Relaxed surfaces of In5Te6 (C2/m)

Miller indices refer to the conventional cell with roughly a = 7.5 Å, b = 13.0 Å, c = 7.6 Å, beta = 109.5°. A slab's termination, or an adsorbate's site, needn't be the most stable one. Unless it was free, the lattice is the bulk crystal's, which may come from another functional.

A (10-1) slab (15 In and 18 Te atoms), relaxed in RPBE with the first 11 atoms held:
33
Lattice="8.8797 0 0 0 13.2399 0 0 0 20.7942" pbc="T T F"
Te 6.734 6.62 10.307
In 0 0 10.397
Te 2.193 2.202 10.415
Te 6.687 2.202 10.379
In 0 4.282 10.397
In 4.44 4.465 10.397
In 4.44 8.775 10.397
In 0 8.958 10.397
Te 2.193 11.038 10.415
Te 6.687 11.038 10.379
Te 2.146 6.62 10.488
Te 4.902 0 6.553
Te 4.525 4.39 7.056
Te 4.525 8.85 7.056
Te 8.768 4.232 7.184
Te 8.768 9.008 7.184
Te 0.137 0 7.254
In 2.407 2.125 7.259
In 2.407 11.115 7.259
In 6.552 2.323 7.387
In 6.717 6.62 7.367
In 6.552 10.917 7.387
In 2.328 2.323 13.407
In 2.163 6.62 13.427
In 2.328 10.917 13.407
Te 8.743 0 13.54
In 6.473 2.125 13.535
In 6.473 11.115 13.535
Te 0.112 4.232 13.61
Te 0.112 9.008 13.61
Te 4.355 4.39 13.738
Te 4.355 8.85 13.738
Te 3.978 0 14.241

A (10-1) slab with N added as an adsorbate (15 In, 1 N and 18 Te atoms), relaxed in RPBE with the first 22 atoms held:
34
Lattice="8.8797 0 0 0 13.2399 0 0 0 20.7942" pbc="T T F"
Te 4.902 0 5.303
Te 4.525 4.39 5.806
Te 4.525 8.85 5.806
Te 8.768 4.232 5.934
Te 8.768 9.008 5.934
Te 0.137 0 6.004
In 2.407 2.125 6.009
In 2.407 11.115 6.009
In 6.552 2.323 6.137
In 6.717 6.62 6.117
In 6.552 10.917 6.137
In 0 0 9.147
Te 6.687 2.202 9.129
In 0 4.282 9.147
In 4.44 4.465 9.147
Te 6.734 6.62 9.057
In 4.44 8.775 9.147
In 0 8.958 9.147
Te 6.687 11.038 9.129
Te 2.193 2.202 9.165
Te 2.146 6.62 9.238
Te 2.193 11.038 9.165
In 6.124 1.748 12.131
In 2.276 2.555 12.09
In 2.276 10.685 12.09
In 6.124 11.491 12.131
Te 0.037 4.257 12.303
In 2.075 6.62 12.341
Te 0.037 8.983 12.303
Te 8.394 0 12.365
Te 4.632 4.091 12.617
Te 4.631 9.149 12.618
N 5.015 0 12.765
Te 3.088 0 13.382

A (10-1) slab with N added as an adsorbate (15 In, 1 N and 18 Te atoms), relaxed in RPBE with the first 22 atoms held:
34
Lattice="8.8797 0 0 0 13.2399 0 0 0 20.7942" pbc="T T F"
Te 4.902 0 5.303
Te 4.525 4.39 5.806
Te 4.525 8.85 5.806
Te 8.768 4.232 5.934
Te 8.768 9.008 5.934
Te 0.137 0 6.004
In 2.407 2.125 6.009
In 2.407 11.115 6.009
In 6.552 2.323 6.137
In 6.717 6.62 6.117
In 6.552 10.917 6.137
In 0 0 9.147
Te 6.687 2.202 9.129
In 0 4.282 9.147
In 4.44 4.465 9.147
Te 6.734 6.62 9.057
In 4.44 8.775 9.147
In 0 8.958 9.147
Te 6.687 11.038 9.129
Te 2.193 2.202 9.165
Te 2.146 6.62 9.238
Te 2.193 11.038 9.165
In 5.956 11.563 12.024
In 2.6 2.46 12.065
In 2.093 6.181 12.152
In 2.278 10.913 12.154
In 6.528 2.078 12.439
Te 0.075 9.013 12.413
Te 0.191 3.904 12.49
Te 4.482 4.59 12.462
Te 8.391 12.876 12.499
Te 4.607 9.168 12.563
Te 3.741 0.049 13.175
N 0.957 7.513 13.292

A (10-1) slab (15 In and 18 Te atoms), relaxed in RPBE with the first 22 atoms held:
33
Lattice="8.8797 0 0 0 13.2399 0 0 0 20.7942" pbc="T T F"
Te 4.902 0 5.303
Te 4.525 4.39 5.806
Te 4.525 8.85 5.806
Te 8.768 4.232 5.934
Te 8.768 9.008 5.934
Te 0.137 0 6.004
In 2.407 2.125 6.009
In 2.407 11.115 6.009
In 6.552 2.323 6.137
In 6.717 6.62 6.117
In 6.552 10.917 6.137
In 0 0 9.147
Te 6.687 2.202 9.129
In 0 4.282 9.147
In 4.44 4.465 9.147
Te 6.734 6.62 9.057
In 4.44 8.775 9.147
In 0 8.958 9.147
Te 6.687 11.038 9.129
Te 2.193 2.202 9.165
Te 2.146 6.62 9.238
Te 2.193 11.038 9.165
In 2.285 2.307 12.131
In 6.608 2.322 12.144
In 2.285 10.933 12.131
In 6.609 10.917 12.144
Te 0.036 4.08 12.397
In 2.24 6.62 12.421
Te 0.035 9.16 12.397
Te 4.475 4.094 12.638
Te 4.474 9.145 12.638
Te 7.734 0 13.185
Te 2.932 0 13.575

A (10-1) slab with H added as an adsorbate (1 H, 15 In and 18 Te atoms), relaxed in RPBE with the first 22 atoms held:
34
Lattice="8.8797 0 0 0 13.2399 0 0 0 20.7942" pbc="T T F"
Te 4.902 0 5.303
Te 4.525 4.39 5.806
Te 4.525 8.85 5.806
Te 8.768 4.232 5.934
Te 8.768 9.008 5.934
Te 0.137 0 6.004
In 2.407 2.125 6.009
In 2.407 11.115 6.009
In 6.552 2.323 6.137
In 6.717 6.62 6.117
In 6.552 10.917 6.137
In 0 0 9.147
Te 6.687 2.202 9.129
In 0 4.282 9.147
In 4.44 4.465 9.147
Te 6.734 6.62 9.057
In 4.44 8.775 9.147
In 0 8.958 9.147
Te 6.687 11.038 9.129
Te 2.193 2.202 9.165
Te 2.146 6.62 9.238
Te 2.193 11.038 9.165
In 2.154 11.064 12.14
In 2.23 2.292 12.153
In 1.982 6.544 12.184
In 6.385 2.18 12.304
Te 8.866 0.064 12.355
Te 8.869 4.236 12.357
Te 0.091 8.989 12.417
In 6.505 11.232 12.351
Te 4.213 4.371 12.583
Te 4.264 8.798 12.789
Te 4.044 13.22 12.98
H 3.846 9.112 14.39

A (10-1) slab with H added as an adsorbate (1 H, 15 In and 18 Te atoms), relaxed in RPBE with the first 22 atoms held:
34
Lattice="8.8797 0 0 0 13.2399 0 0 0 20.7942" pbc="T T F"
Te 4.902 0 5.303
Te 4.525 4.39 5.806
Te 4.525 8.85 5.806
Te 8.768 4.232 5.934
Te 8.768 9.008 5.934
Te 0.137 0 6.004
In 2.407 2.125 6.009
In 2.407 11.115 6.009
In 6.552 2.323 6.137
In 6.717 6.62 6.117
In 6.552 10.917 6.137
In 0 0 9.147
Te 6.687 2.202 9.129
In 0 4.282 9.147
In 4.44 4.465 9.147
Te 6.734 6.62 9.057
In 4.44 8.775 9.147
In 0 8.958 9.147
Te 6.687 11.038 9.129
Te 2.193 2.202 9.165
Te 2.146 6.62 9.238
Te 2.193 11.038 9.165
H 4.339 0 11.106
In 2.063 2.372 12.15
In 2.063 10.868 12.15
In 2.278 6.62 12.172
In 6.628 2.327 12.333
In 6.628 10.913 12.333
Te 0.008 4.43 12.373
Te 0.008 8.81 12.373
Te 0.154 0 12.484
Te 4.189 4.27 12.714
Te 4.189 8.97 12.714
Te 4.263 0 12.78

A (10-1) slab with OH added as an adsorbate (1 H, 15 In, 1 O and 18 Te atoms), relaxed in RPBE with the first 22 atoms held:
35
Lattice="8.8797 0 0 0 13.2399 0 0 0 20.7942" pbc="T T F"
Te 4.902 0 5.303
Te 4.525 4.39 5.806
Te 4.525 8.85 5.806
Te 8.768 4.232 5.934
Te 8.768 9.008 5.934
Te 0.137 0 6.004
In 2.407 2.125 6.009
In 2.407 11.115 6.009
In 6.552 2.323 6.137
In 6.717 6.62 6.117
In 6.552 10.917 6.137
In 0 0 9.147
Te 6.687 2.202 9.129
In 0 4.282 9.147
In 4.44 4.465 9.147
Te 6.734 6.62 9.057
In 4.44 8.775 9.147
In 0 8.958 9.147
Te 6.687 11.038 9.129
Te 2.193 2.202 9.165
Te 2.146 6.62 9.238
Te 2.193 11.038 9.165
In 2.632 2.383 12.067
In 2.209 10.661 12.096
In 5.743 11.748 12.077
Te 8.818 9.033 12.248
Te 0.363 4.153 12.352
In 2.229 6.836 12.437
Te 4.801 4.149 12.473
Te 4.62 9.171 12.582
Te 8.062 13.219 12.591
Te 3.289 13.082 13.264
In 7.008 2.519 13.367
O 6.959 2.45 15.412
H 6.393 3.159 15.761

A (10-1) slab with OH added as an adsorbate (1 H, 15 In, 1 O and 18 Te atoms), relaxed in RPBE with the first 22 atoms held:
35
Lattice="8.8797 0 0 0 13.2399 0 0 0 20.7942" pbc="T T F"
Te 4.902 0 5.303
Te 4.525 4.39 5.806
Te 4.525 8.85 5.806
Te 8.768 4.232 5.934
Te 8.768 9.008 5.934
Te 0.137 0 6.004
In 2.407 2.125 6.009
In 2.407 11.115 6.009
In 6.552 2.323 6.137
In 6.717 6.62 6.117
In 6.552 10.917 6.137
In 0 0 9.147
Te 6.687 2.202 9.129
In 0 4.282 9.147
In 4.44 4.465 9.147
Te 6.734 6.62 9.057
In 4.44 8.775 9.147
In 0 8.958 9.147
Te 6.687 11.038 9.129
Te 2.193 2.202 9.165
Te 2.146 6.62 9.238
Te 2.193 11.038 9.165
In 6.143 11.606 12.025
Te 8.72 4.447 12.128
In 1.961 6.467 12.128
In 2.625 10.673 12.132
Te 8.586 12.928 12.299
Te 5.02 9.051 12.399
In 2.209 2.731 12.466
Te 4.239 4.752 12.588
In 6.548 2.092 12.658
Te 0.545 8.856 12.744
Te 3.87 13.146 12.919
O 1.428 2.118 14.28
H 2.048 1.566 14.786

A (10-1) slab (15 In and 18 Te atoms), relaxed in RPBE with the first 22 atoms held:
33
Lattice="8.8797 0 0 0 13.2399 0 0 0 20.7942" pbc="T T F"
Te 4.902 0 5.303
Te 4.525 4.39 5.806
Te 4.525 8.85 5.806
Te 8.768 4.232 5.934
Te 8.768 9.008 5.934
Te 0.137 0 6.004
In 2.407 2.125 6.009
In 2.407 11.115 6.009
In 6.552 2.323 6.137
In 6.717 6.62 6.117
In 6.552 10.917 6.137
In 0 0 9.147
Te 6.687 2.202 9.129
In 0 4.282 9.147
In 4.44 4.465 9.147
Te 6.734 6.62 9.057
In 4.44 8.775 9.147
In 0 8.958 9.147
Te 6.687 11.038 9.129
Te 2.193 2.202 9.165
Te 2.146 6.62 9.238
Te 2.193 11.038 9.165
In 5.75 11.612 12.04
In 2.567 2.284 12.071
In 2.213 10.564 12.075
In 6.951 2.414 12.176
Te 8.82 8.965 12.271
In 2.201 6.704 12.402
Te 4.628 9.051 12.515
Te 4.714 4.054 12.65
Te 0.381 3.972 12.8
Te 7.949 13.118 12.861
Te 3.299 12.975 13.22

A (10-1) slab with H added as an adsorbate (1 H, 15 In and 18 Te atoms), relaxed in RPBE with the first 22 atoms held:
34
Lattice="8.8797 0 0 0 13.2399 0 0 0 20.7942" pbc="T T F"
Te 4.902 0 5.303
Te 4.525 4.39 5.806
Te 4.525 8.85 5.806
Te 8.768 4.232 5.934
Te 8.768 9.008 5.934
Te 0.137 0 6.004
In 2.407 2.125 6.009
In 2.407 11.115 6.009
In 6.552 2.323 6.137
In 6.717 6.62 6.117
In 6.552 10.917 6.137
In 0 0 9.147
Te 6.687 2.202 9.129
In 0 4.282 9.147
In 4.44 4.465 9.147
Te 6.734 6.62 9.057
In 4.44 8.775 9.147
In 0 8.958 9.147
Te 6.687 11.038 9.129
Te 2.193 2.202 9.165
Te 2.146 6.62 9.238
Te 2.193 11.038 9.165
In 6.61 2.314 12.095
In 2.208 2.481 12.061
In 2.208 10.764 12.063
In 6.611 10.927 12.094
In 2.245 6.625 12.385
Te 8.821 4.104 12.531
Te 8.825 9.143 12.543
Te 4.441 4.059 12.736
Te 4.44 9.189 12.745
Te 2.173 0.004 13.646
H 3.877 0.004 13.656
Te 6.848 0.001 13.669

A (10-1) slab with H added as an adsorbate (1 H, 15 In and 18 Te atoms), relaxed in RPBE with the first 22 atoms held:
34
Lattice="8.8797 0 0 0 13.2399 0 0 0 20.7942" pbc="T T F"
Te 4.902 0 5.303
Te 4.525 4.39 5.806
Te 4.525 8.85 5.806
Te 8.768 4.232 5.934
Te 8.768 9.008 5.934
Te 0.137 0 6.004
In 2.407 2.125 6.009
In 2.407 11.115 6.009
In 6.552 2.323 6.137
In 6.717 6.62 6.117
In 6.552 10.917 6.137
In 0 0 9.147
Te 6.687 2.202 9.129
In 0 4.282 9.147
In 4.44 4.465 9.147
Te 6.734 6.62 9.057
In 4.44 8.775 9.147
In 0 8.958 9.147
Te 6.687 11.038 9.129
Te 2.193 2.202 9.165
Te 2.146 6.62 9.238
Te 2.193 11.038 9.165
In 2.69 2.327 12.032
In 5.696 11.777 11.966
In 7.036 2.454 12.091
In 1.65 6.565 12.098
In 2.295 10.499 12.06
Te 0.002 8.872 12.433
Te 4.774 9.161 12.494
Te 4.845 4.049 12.703
Te 7.959 13.161 12.873
Te 0.492 3.971 13.004
H 3.075 6.543 13.11
Te 3.266 12.991 13.215

A (10-1) slab with OH added as an adsorbate (1 H, 15 In, 1 O and 18 Te atoms), relaxed in RPBE with the first 22 atoms held:
35
Lattice="8.8797 0 0 0 13.2399 0 0 0 20.7942" pbc="T T F"
Te 4.902 0 5.303
Te 4.525 4.39 5.806
Te 4.525 8.85 5.806
Te 8.768 4.232 5.934
Te 8.768 9.008 5.934
Te 0.137 0 6.004
In 2.407 2.125 6.009
In 2.407 11.115 6.009
In 6.552 2.323 6.137
In 6.717 6.62 6.117
In 6.552 10.917 6.137
In 0 0 9.147
Te 6.687 2.202 9.129
In 0 4.282 9.147
In 4.44 4.465 9.147
Te 6.734 6.62 9.057
In 4.44 8.775 9.147
In 0 8.958 9.147
Te 6.687 11.038 9.129
Te 2.193 2.202 9.165
Te 2.146 6.62 9.238
Te 2.193 11.038 9.165
O 8.24 -0.001 11.31
H 0.123 0.006 11.946
In 2.396 2.348 12.135
In 2.408 10.903 12.136
In 6.902 1.966 12.199
In 6.929 11.308 12.193
Te 0.04 3.998 12.368
Te 4.643 4.026 12.428
Te 4.66 9.23 12.421
Te 0.047 9.257 12.375
In 2.537 6.64 12.461
Te 1.985 0.005 13.65
Te 6.079 0.009 14.001

A (10-1) slab with OH added as an adsorbate (1 H, 15 In, 1 O and 18 Te atoms), relaxed in RPBE with the first 22 atoms held:
35
Lattice="8.8797 0 0 0 13.2399 0 0 0 20.7942" pbc="T T F"
Te 4.902 0 5.303
Te 4.525 4.39 5.806
Te 4.525 8.85 5.806
Te 8.768 4.232 5.934
Te 8.768 9.008 5.934
Te 0.137 0 6.004
In 2.407 2.125 6.009
In 2.407 11.115 6.009
In 6.552 2.323 6.137
In 6.717 6.62 6.117
In 6.552 10.917 6.137
In 0 0 9.147
Te 6.687 2.202 9.129
In 0 4.282 9.147
In 4.44 4.465 9.147
Te 6.734 6.62 9.057
In 4.44 8.775 9.147
In 0 8.958 9.147
Te 6.687 11.038 9.129
Te 2.193 2.202 9.165
Te 2.146 6.62 9.238
Te 2.193 11.038 9.165
In 2.728 2.34 12.026
In 1.441 6.54 12.048
In 5.736 11.737 11.995
In 7.005 2.411 12.11
In 2.311 10.511 12.06
Te 8.852 8.943 12.482
Te 4.765 9.16 12.522
Te 4.869 4.083 12.677
Te 8 13.137 12.855
Te 0.488 3.929 13.028
O 3.152 6.575 13.231
Te 3.297 13.004 13.202
H 2.906 6.629 14.17

A (10-1) slab (15 In and 18 Te atoms), relaxed in RPBE with the first 22 atoms held:
33
Lattice="8.8797 0 0 0 13.2399 0 0 0 20.7942" pbc="T T F"
Te 4.902 0 5.303
Te 4.525 4.39 5.806
Te 4.525 8.85 5.806
Te 8.768 4.232 5.934
Te 8.768 9.008 5.934
Te 0.137 0 6.004
In 2.407 2.125 6.009
In 2.407 11.115 6.009
In 6.552 2.323 6.137
In 6.717 6.62 6.117
In 6.552 10.917 6.137
In 0 0 9.147
Te 6.687 2.202 9.129
In 0 4.282 9.147
In 4.44 4.465 9.147
Te 6.734 6.62 9.057
In 4.44 8.775 9.147
In 0 8.958 9.147
Te 6.687 11.038 9.129
Te 2.193 2.202 9.165
Te 2.146 6.62 9.238
Te 2.193 11.038 9.165
In 2.197 2.328 12.122
In 2.197 10.912 12.122
In 6.558 2.287 12.15
In 6.558 10.953 12.15
Te 8.782 4.08 12.391
In 2.151 6.62 12.415
Te 8.782 9.16 12.391
Te 4.365 4.092 12.605
Te 4.365 9.148 12.605
Te 1.305 0 13.366
Te 5.797 0 13.542

A (131) slab (20 In and 24 Te atoms), relaxed in r2SCAN+rVV10:
44
Lattice="9.5824 0 0 3.897 11.5325 0 0 0 23.6029" pbc="T T F"
Te 6.612 0.877 6.627
Te 1.018 2.857 7.037
Te 4.685 4.677 6.97
Te 8.718 6.74 7.007
Te 12.443 8.649 7.022
Te 6.8 10.657 7.148
In 7.622 3.707 7.277
In 9.473 0.021 7.36
In 3.957 1.845 7.426
In 9.708 9.676 7.399
In 11.442 5.76 7.474
In 8.624 6.74 9.938
In 4.844 4.842 9.963
In 2.929 8.653 10.015
In 1.07 2.861 10.098
In 6.654 10.596 10.182
Te 9.538 0.027 10.314
Te 3.883 1.913 10.311
Te 7.741 3.906 10.266
Te 5.828 7.701 10.297
Te 9.58 9.553 10.287
Te 11.496 5.775 10.398
Te 6.75 0.943 13.205
Te 10.505 2.812 13.337
Te 4.782 4.805 13.292
Te 8.709 6.691 13.289
Te 2.981 8.697 13.316
Te 6.733 10.55 13.306
In 5.907 7.654 13.42
In 7.594 3.857 13.505
In 3.82 1.876 13.64
In 9.633 9.598 13.588
In 3.938 11.51 13.665
In 6.805 0.958 16.129
In 4.707 4.872 16.176
In 8.773 6.697 16.243
In 12.436 8.574 16.204
In 1.042 3.011 16.326
Te 5.761 7.593 16.455
Te 3.98 2.041 16.633
Te 7.646 3.861 16.566
Te 9.701 9.601 16.581
Te 13.426 11.511 16.596
Te 2.053 5.841 16.976

A (131) slab with Te2 beyond the crystal's formula (40 In and 50 Te atoms), relaxed in r2SCAN+rVV10:
90
Lattice="12.1731 0 0 6.0379 18.1561 0 0 0 29.5312" pbc="T T F"
Te 9.929 4.997 8.607
Te 7.999 6.983 8.682
Te 6.018 15.209 9.586
Te 3.102 5.993 9.945
Te 11.804 9.058 9.882
Te 9.014 12.151 9.884
Te 12.142 15.144 9.942
Te 6.226 3.03 10.029
Te 15.2 12.175 9.963
Te 9.111 18.136 9.98
Te 12.307 2.822 10.135
Te 15.362 18.113 10.117
Te 5.88 9.34 10.24
In 12.17 6.12 10.264
In 12.096 12.21 10.328
In 15.303 15.053 10.347
In 8.998 15.166 10.272
In 9.167 2.855 10.422
In 3.103 3.026 10.442
In 5.974 5.871 10.37
In 8.87 9.234 10.387
In 6.039 12.296 10.383
In 6.158 18.001 10.425
In 12.153 15.164 12.84
In 3.031 6.084 12.93
In 12.104 9.079 12.883
In 3.175 0 12.974
In 15.17 12.087 12.97
In 6.158 3.051 13.059
In 9.096 12.021 13.085
In 9.222 0.077 13.197
In 12.278 2.896 13.163
Te 12.182 5.996 13.222
Te 6.064 6.157 13.208
Te 9.026 8.986 13.239
In 5.998 9.281 13.209
Te 9.211 15.14 13.226
Te 9.229 3.09 13.307
Te 15.153 9.052 13.257
Te 12.143 12.126 13.281
Te 6.041 12.243 13.31
Te 15.098 15.153 13.252
Te 6.137 18.085 13.318
Te 12.23 18.14 13.265
Te 3.12 3.074 13.388
Te 9.053 6.021 16.143
Te 2.944 6.005 16.224
Te 12.074 9.167 16.213
Te 12.17 15.008 16.221
Te 9.193 0.043 16.274
Te 3.147 0.11 16.292
Te 6.11 2.939 16.323
Te 12.164 3.099 16.31
In 15.124 9.018 16.334
Te 5.981 9.111 16.266
Te 9 12.111 16.305
Te 15.286 12.098 16.28
Te 6.068 15.125 16.251
In 12.213 17.971 16.323
In 12.068 6.199 16.368
In 9.115 15.23 16.446
In 6.015 6.045 16.472
In 0.069 0.016 16.648
In 9.142 3.011 16.601
In 8.998 9.095 16.557
In 15.214 15.165 16.561
In 6.058 12.088 16.691
In 9.07 6.069 19.089
In 3.006 6.24 19.109
In 12.053 9.25 19.106
In 12.172 14.956 19.148
In 9.341 18.017 19.144
In 6.199 3.224 19.161
In 15.081 12.198 19.184
In 6.115 15.041 19.203
In 12.176 2.975 19.267
In 9.213 12.085 19.26
Te 12.331 17.911 19.291
Te 12.039 6.273 19.396
Te 15.022 9.139 19.414
Te 5.947 6.065 19.502
Te 0.369 0.037 19.649
Te 9.071 3.102 19.587
Te 9.1 9.115 19.551
Te 6.069 12.107 19.589
Te 9.197 15.1 19.648
Te 15.184 15.076 19.568
Te 12.193 12.043 19.945
Te 4.174 2.112 20.849
Te 2.245 4.098 20.924

A (131) slab with In3Te6 beyond the crystal's formula (38 In and 48 Te atoms), relaxed in r2SCAN+rVV10:
86
Lattice="12.1731 0 0 6.0379 18.1561 0 0 0 23.6029" pbc="T T F"
Te 12.737 3.08 6.41
Te 8.914 11.966 6.487
Te 2.654 6.446 6.863
Te 11.927 14.812 6.906
Te 12.15 9.388 6.984
Te 15.322 12.003 7.021
Te 9.521 17.975 7.013
In 11.983 0.099 7.1
Te 6.094 9.002 7.149
Te 6.116 14.953 7.104
Te 5.861 3.312 7.202
Te 9.39 6.102 7.169
Te 14.936 17.832 7.345
In 9.158 9.039 7.372
In 6.087 11.97 7.409
In 9.002 14.731 7.414
In 3.109 2.679 7.451
In 12.156 5.617 7.535
In 3.119 9.193 7.535
In 11.598 12.084 7.53
In 6.243 0.525 7.63
In 3.105 6.048 9.869
In 12.187 15.142 9.859
In 12.197 9.017 9.995
In 15.186 12.133 9.973
In 6.115 9.104 10.115
In 6.045 15.225 10.098
In 9.135 17.955 10.066
Te 0.039 0.021 10.189
In 6.022 3.12 10.239
In 9.135 6.221 10.186
In 9.179 0.066 10.254
Te 3.019 2.993 10.298
Te 8.961 3.067 10.317
Te 12.185 6.05 10.35
Te 9.168 9.201 10.299
Te 6.004 12.114 10.29
Te 12.2 12.092 10.329
Te 9.088 14.964 10.28
Te 6.114 6.088 10.389
Te 3.034 9.12 10.412
Te 15.193 15.069 10.351
Te 6.119 0.009 10.485
Te 12.125 3.011 13.118
Te 9.074 12.057 13.191
Te 5.994 15.089 13.214
Te 3.051 0.027 13.305
In 9.065 2.954 13.349
Te 9.089 6.108 13.252
Te 3.02 6.212 13.323
Te 6.105 9.063 13.313
Te 12.082 9.084 13.274
Te 15.114 11.975 13.304
Te 12.097 15.127 13.253
Te 15.32 18.109 13.286
Te 6.031 2.999 13.414
In 15.147 14.956 13.417
In 6.086 18.056 13.364
In 2.974 3.221 13.537
In 6.063 5.952 13.505
In 5.993 12.073 13.488
In 9.096 9.044 13.63
In 12.084 12.159 13.608
In 12.095 6.035 13.744
In 9.003 15.129 13.734
In 12.001 2.496 15.973
In 12.683 9.093 16.073
In 8.989 11.983 16.068
In 12.126 15.559 16.068
In 2.962 0.341 16.152
In 3.106 6.446 16.189
In 6.021 9.207 16.194
In 15.124 12.137 16.231
Te 9.346 3.345 16.258
Te 14.891 15.075 16.434
Te 6.247 17.865 16.401
In 6.261 2.921 16.503
Te 5.992 6.223 16.499
Te 6.014 12.174 16.454
Te 2.588 3.201 16.59
Te 8.959 9.173 16.582
Te 12.132 11.789 16.619
Te 12.354 6.364 16.697
Te 9.455 14.731 16.74
Te 3.195 9.211 17.116
Te 11.545 18.096 17.193

A (131) slab with InTe2 beyond the crystal's formula (21 In and 26 Te atoms), relaxed in r2SCAN+rVV10:
47
Lattice="9.5824 0 0 3.897 11.5325 0 0 0 26.5356" pbc="T T F"
Te 11.304 6.46 6.157
Te 9.246 10.278 6.879
Te 4.015 11.18 6.882
Te 6.024 7.377 7.107
In 3.261 8.432 7.3
In 9.087 7.526 7.4
In 6.558 10.151 7.532
Te 10.432 2.8 9.909
In 13.394 11.518 9.896
Te 6.71 0.999 10.094
Te 2.962 8.636 10.143
Te 4.822 4.803 10.185
Te 8.812 6.74 10.156
In 5.929 7.531 10.165
In 3.736 1.929 10.272
In 9.614 9.713 10.294
In 7.596 3.897 10.448
Te 6.643 10.49 10.374
In 0.978 2.844 12.911
In 6.816 0.959 13.114
Te 11.525 5.77 13.155
Te 3.91 11.502 13.177
Te 3.882 1.984 13.27
In 4.815 4.815 13.268
Te 5.749 7.645 13.266
Te 7.688 3.859 13.381
In 12.396 8.671 13.422
Te 9.617 9.66 13.359
In 8.652 6.786 13.624
In 2.034 5.732 16.087
Te 6.884 10.672 16.162
In 3.913 11.449 16.242
In 5.894 7.7 16.264
Te 6.668 0.993 16.393
In 3.701 2.098 16.37
Te 10.4 2.89 16.379
Te 4.808 4.826 16.351
Te 2.92 8.63 16.441
Te 8.781 6.829 16.627
In 9.716 9.644 16.64
In 6.969 11.011 19.003
In 10.125 2.103 19.136
In 6.369 1.197 19.236
Te 3.606 2.253 19.429
Te 9.512 9.982 19.653
Te 4.281 10.883 19.657
Te 7.908 3.169 20.379

A (131) slab with In2Te4 beyond the crystal's formula (42 In and 52 Te atoms), relaxed in r2SCAN+rVV10:
94
Lattice="12.1731 0 0 6.0379 18.1561 0 0 0 29.5616" pbc="T T F"
Te 6.074 3.134 7.127
In 2.822 3.17 7.074
Te 8.8 18.106 7.223
In 5.339 0.601 7.657
Te 3.283 8.452 9.294
Te 12.518 11.731 9.892
Te 9.134 3.177 9.999
Te 12.158 6.305 9.971
Te 8.918 8.943 9.965
Te 5.748 11.834 9.996
Te 15.499 15.141 9.95
In 6.139 2.966 10.126
Te 6.118 5.99 10.145
Te 3.108 3.075 10.229
Te 8.758 14.952 10.193
In 8.975 17.846 10.174
In 9.128 0.131 10.313
Te 12.044 18.091 10.274
Te 12.201 0.223 10.361
In 5.989 9.004 10.435
In 3.041 5.9 10.462
In 9.122 6.1 10.503
In 12.915 9.011 10.502
In 15.201 12.327 10.476
In 6.045 15.562 10.667
In 9.114 9.08 12.885
In 9.215 3.032 12.961
In 12.166 6.063 13.035
In 6.098 5.936 13.117
In 6.026 12.048 13.102
In 12.11 12.15 13.099
Te 12.118 15.08 13.066
In 15.138 15.089 13.108
Te 6.12 3.009 13.229
Te 9.07 12.038 13.181
In 9.093 15.135 13.157
Te 3.009 0.04 13.28
Te 9.202 0.005 13.317
In 3.072 3.153 13.337
Te 3.043 6.161 13.303
Te 6.073 8.989 13.305
Te 12.149 9.088 13.251
Te 15.156 12.057 13.298
In 0.026 0.077 13.442
Te 12.218 3.074 13.353
Te 9.142 6.091 13.406
Te 6.005 15.126 13.488
Te 6.136 0.01 16.074
In 12.115 15.059 16.12
Te 15.172 9.044 16.155
In 9.069 11.983 16.225
Te 12.096 12.061 16.209
Te 15.112 15.131 16.244
Te 9.158 3.079 16.264
Te 12.164 6.048 16.31
Te 6.068 6.147 16.257
Te 9.097 8.975 16.258
Te 6.021 12.127 16.332
Te 9.131 15.096 16.281
In 3.048 0.001 16.405
Te 3.071 3.098 16.38
In 6.043 9.2 16.445
In 9.175 0.047 16.454
Te 0.023 0.055 16.496
In 12.204 2.986 16.463
In 6.114 3.088 16.46
In 12.148 9.073 16.527
In 15.099 12.104 16.6
In 3.026 6.056 16.676
In 12.134 17.73 18.894
In 9.113 2.809 19.086
In 6.152 6.131 19.126
In 11.399 6.124 19.06
In 3.018 9.035 19.059
In 9.1 9.235 19.1
Te 12.113 14.913 19.201
In 15.186 15.004 19.249
Te 9.033 12.061 19.332
Te 6.135 15.201 19.287
Te 3.383 0.184 19.369
Te 6.023 9.146 19.417
In 6.002 12.17 19.435
In 9.203 15.446 19.388
Te 6.392 3.302 19.566
Te 3.223 6.193 19.597
Te 12.156 8.831 19.591
Te 15.18 11.959 19.563
Te 14.853 18.151 19.611
Te 11.796 3.405 19.669
Te 8.858 6.684 20.268
In 6.801 14.534 21.905
Te 9.379 15.186 22.338
Te 6.067 12.002 22.435
In 9.318 11.966 22.488
